Relaxed crystal structures

AgNiF6 (P-1), relaxed in r2SCAN+U:
{"group": "P-1", "cell": {"a": 5.359, "b": 5.298, "c": 5.482, "alpha": 55.52, "beta": 53.7, "gamma": 54.56}, "sites": [["Ag", "1a", 0, 0, 0], ["Ni", "1h", 0.5, 0.5, 0.5], ["F", "2i", 0.729, 0.1161, 0.4166], ["F", "2i", 0.4035, 0.7366, 0.1191], ["F", "2i", 0.1139, 0.4208, 0.7338]]}

NiCoF6 (P-1), relaxed in r2SCAN+U:
{"group": "P-1", "cell": {"a": 5.307, "b": 5.178, "c": 5.167, "alpha": 55.63, "beta": 56.48, "gamma": 55.06}, "sites": [["Co", "1a", 0, 0, 0], ["Ni", "1h", 0.5, 0.5, 0.5], ["F", "2i", 0.7452, 0.1225, 0.3969], ["F", "2i", 0.39, 0.7327, 0.129], ["F", "2i", 0.1151, 0.3636, 0.7626]]}
